Relaxed structures from a DFT study of the reaction Sb (adatom) + Ge (top layer) → Sb (top layer) + Ge (adatom) (incorporation of an adatom) on clean Ge(001)-2×1

They can include metastable forms and reference structures, such as a clean host or a free molecule. Learned potentials proposed many of the starting structures, and made any amorphous part.

A slab (Ge112H32Sb, net moment 1 μB), relaxed in r2SCAN+rVV10 with the first 64 atoms held:
145
Lattice="16.001 0 0 0 16.001 0 0 0 25" pbc="T T F"
H 2 0.829 6
H 6 0.829 6
H 10.001 0.829 6
H 14.001 0.829 6
H 2 3.171 6
H 6 3.171 6
H 10.001 3.171 6
H 14.001 3.171 6
H 2 4.829 6
H 6 4.829 6
H 10.001 4.829 6
H 14.001 4.829 6
H 2 7.171 6
H 6 7.171 6
H 10.001 7.171 6
H 14.001 7.171 6
H 2 8.83 6
H 6 8.83 6
H 10.001 8.83 6
H 14.001 8.83 6
H 2 11.172 6
H 6 11.172 6
H 10.001 11.172 6
H 14.001 11.172 6
H 2 12.83 6
H 6 12.83 6
H 10.001 12.83 6
H 14.001 12.83 6
H 2 15.172 6
H 6 15.172 6
H 10.001 15.172 6
H 14.001 15.172 6
Ge 2 2 7
Ge 6 2 7
Ge 10.001 2 7
Ge 14.001 2 7
Ge 2 6 7
Ge 6 6 7
Ge 10.001 6 7
Ge 14.001 6 7
Ge 2 10.001 7
Ge 6 10.001 7
Ge 10.001 10.001 7
Ge 14.001 10.001 7
Ge 2 14.001 7
Ge 6 14.001 7
Ge 10.001 14.001 7
Ge 14.001 14.001 7
Ge 0 2 8.414
Ge 4 2 8.414
Ge 8.001 2 8.414
Ge 12.001 2 8.414
Ge 0 6 8.414
Ge 4 6 8.414
Ge 8.001 6 8.414
Ge 12.001 6 8.414
Ge 0 10.001 8.414
Ge 4 10.001 8.414
Ge 8.001 10.001 8.414
Ge 12.001 10.001 8.414
Ge 0 14.001 8.414
Ge 4 14.001 8.414
Ge 8.001 14.001 8.414
Ge 12.001 14.001 8.414
Ge 7.934 0.006 9.825
Ge 12 0.002 9.827
Ge 15.95 0.008 9.81
Ge 4.058 3.998 9.818
Ge 7.992 3.998 9.832
Ge 12.053 3.997 9.831
Ge 15.98 3.997 9.832
Ge 4.023 8.001 9.826
Ge 7.955 8.007 9.832
Ge 12.021 8.003 9.821
Ge 15.943 8.003 9.826
Ge 0.004 11.995 9.811
Ge 4.065 12.001 9.82
Ge 7.974 11.992 9.822
Ge 12.041 12.002 9.821
Ge 4.018 15.999 9.826
Ge 1.969 -0.001 11.142
Ge 2.03 3.996 11.144
Ge 1.975 7.998 11.144
Ge 2.038 12.002 11.146
Ge 9.957 0.012 11.16
Ge 10.032 3.977 11.177
Ge 9.996 8.032 11.16
Ge 10.012 11.998 11.154
Ge 13.984 0.029 11.292
Ge 6.022 3.987 11.32
Ge 14.016 3.98 11.343
Ge 5.983 8.013 11.333
Ge 13.969 8 11.333
Ge 6.018 12.006 11.333
Ge 14.036 11.991 11.279
Ge 5.97 15.989 11.336
Ge 2 1.996 12.534
Ge 1.996 5.998 12.532
Ge 10.004 6.02 12.51
Ge 2.007 9.998 12.531
Ge 1.987 14.002 12.538
Ge 9.815 14 12.51
Ge 10.031 1.988 12.596
Ge 9.989 10.015 12.573
Ge 14.058 14.004 12.682
Ge 6.005 1.992 12.787
Ge 13.98 1.982 12.827
Ge 5.968 5.993 12.765
Ge 14.007 5.994 12.785
Ge 6.015 10.007 12.799
Ge 14.026 10.021 12.778
Ge 6.021 13.998 12.811
Ge 11.884 14.02 13.802
Ge 8.068 1.763 14.148
Ge 0.086 1.861 14.128
Ge 3.916 2.124 14.124
Ge 11.906 5.821 14.106
Ge 3.905 5.872 14.133
Ge 8.079 5.98 14.051
Ge 0.088 6.122 14.131
Ge 0.098 9.875 14.127
Ge 3.921 10.138 14.128
Ge 8.105 10.161 14.123
Ge 3.913 13.874 14.116
Ge 0.066 14.133 14.135
Ge 11.899 2.036 14.209
Ge 11.949 10.169 14.159
Ge 8.064 13.971 14.219
Ge 8.992 3.873 14.913
Ge 0.986 3.989 14.915
Ge 3.012 8.01 14.909
Ge 11.155 7.993 14.94
Ge 0.983 12.008 14.915
Ge 3.011 15.996 14.916
Ge 11.069 15.912 15.243
Ge 10.998 12.172 15.312
Ge 0.612 -0.001 15.749
Ge 3.376 3.993 15.74
Ge 0.618 7.999 15.742
Sb 8.595 8.011 15.698
Ge 3.374 12.013 15.738
Ge 11.366 3.975 15.752
Ge 8.458 12.027 15.758
Ge 8.534 15.9 15.771
Ge 12.283 14.025 16.398

A slab (Ge112H32Sb, net moment 1 μB), relaxed in r2SCAN+rVV10 with the first 64 atoms held:
145
Lattice="16.001 0 0 0 16.001 0 0 0 25" pbc="T T F"
H 2 0.829 6
H 6 0.829 6
H 10.001 0.829 6
H 14.001 0.829 6
H 2 3.171 6
H 6 3.171 6
H 10.001 3.171 6
H 14.001 3.171 6
H 2 4.829 6
H 6 4.829 6
H 10.001 4.829 6
H 14.001 4.829 6
H 2 7.171 6
H 6 7.171 6
H 10.001 7.171 6
H 14.001 7.171 6
H 2 8.83 6
H 6 8.83 6
H 10.001 8.83 6
H 14.001 8.83 6
H 2 11.172 6
H 6 11.172 6
H 10.001 11.172 6
H 14.001 11.172 6
H 2 12.83 6
H 6 12.83 6
H 10.001 12.83 6
H 14.001 12.83 6
H 2 15.172 6
H 6 15.172 6
H 10.001 15.172 6
H 14.001 15.172 6
Ge 2 2 7
Ge 6 2 7
Ge 10.001 2 7
Ge 14.001 2 7
Ge 2 6 7
Ge 6 6 7
Ge 10.001 6 7
Ge 14.001 6 7
Ge 2 10.001 7
Ge 6 10.001 7
Ge 10.001 10.001 7
Ge 14.001 10.001 7
Ge 2 14.001 7
Ge 6 14.001 7
Ge 10.001 14.001 7
Ge 14.001 14.001 7
Ge 0 2 8.414
Ge 4 2 8.414
Ge 8.001 2 8.414
Ge 12.001 2 8.414
Ge 0 6 8.414
Ge 4 6 8.414
Ge 8.001 6 8.414
Ge 12.001 6 8.414
Ge 0 10.001 8.414
Ge 4 10.001 8.414
Ge 8.001 10.001 8.414
Ge 12.001 10.001 8.414
Ge 0 14.001 8.414
Ge 4 14.001 8.414
Ge 8.001 14.001 8.414
Ge 12.001 14.001 8.414
Ge 4.013 0.002 9.819
Ge 12.012 0.002 9.823
Ge 15.948 0.004 9.813
Ge 4.054 4.002 9.817
Ge 7.99 3.999 9.828
Ge 12.051 3.998 9.833
Ge 15.977 4 9.83
Ge 4.018 8.003 9.829
Ge 7.946 8.001 9.821
Ge 12.026 7.999 9.814
Ge 15.942 8 9.824
Ge 4.065 12 9.824
Ge 7.983 12.002 9.825
Ge 12.048 12 9.828
Ge 15.991 11.998 9.823
Ge 7.945 15.999 9.828
Ge 1.971 0.002 11.142
Ge 2.026 4.002 11.144
Ge 1.971 8.002 11.147
Ge 9.987 8.004 11.125
Ge 2.035 12.002 11.146
Ge 10.024 3.996 11.173
Ge 10.017 12.004 11.16
Ge 9.977 15.987 11.16
Ge 5.967 0.011 11.318
Ge 13.982 0.021 11.303
Ge 6.02 4.004 11.312
Ge 14.016 3.997 11.341
Ge 5.984 8.016 11.333
Ge 13.974 7.99 11.33
Ge 6.029 12.014 11.334
Ge 14.026 11.995 11.317
Ge 1.992 2.002 12.531
Ge 1.997 6.001 12.537
Ge 10.033 6.024 12.524
Ge 2.004 10.002 12.539
Ge 10.001 9.993 12.512
Ge 2.007 14.004 12.533
Ge 9.99 1.981 12.561
Ge 9.966 13.993 12.557
Ge 14.047 14.019 12.733
Ge 5.987 2.015 12.774
Ge 13.988 1.992 12.804
Ge 5.978 6.003 12.77
Ge 13.986 5.995 12.805
Ge 6.007 10.014 12.806
Ge 14.008 9.998 12.785
Ge 6.001 14.026 12.782
Ge 8.047 1.834 14.135
Ge 0.082 1.867 14.128
Ge 3.907 2.135 14.12
Ge 3.909 5.874 14.133
Ge 11.883 5.878 14.124
Ge 8.094 6.028 14.055
Ge 0.081 6.127 14.128
Ge 0.087 9.868 14.134
Ge 8.147 9.99 14.093
Ge 11.879 9.95 14.068
Ge 3.917 10.138 14.14
Ge 3.921 13.879 14.123
Ge 11.972 13.93 14.053
Ge 0.094 14.134 14.122
Ge 8.079 14.098 14.124
Ge 11.899 2.074 14.16
Ge 3.015 0.005 14.911
Ge 9.01 3.928 14.899
Ge 0.982 3.998 14.914
Ge 3.016 8.006 14.921
Ge 0.984 12.001 14.913
Ge 10.966 15.956 14.979
Ge 11.321 7.94 15.367
Ge 8.531 12.042 15.402
Ge 11.466 11.967 15.42
Ge 0.623 0 15.742
Ge 3.374 3.998 15.742
Ge 11.382 3.986 15.716
Ge 0.622 7.995 15.745
Ge 3.377 12.015 15.745
Sb 8.62 7.986 15.78
Ge 8.557 15.965 15.765
Ge 10.016 13.166 16.931
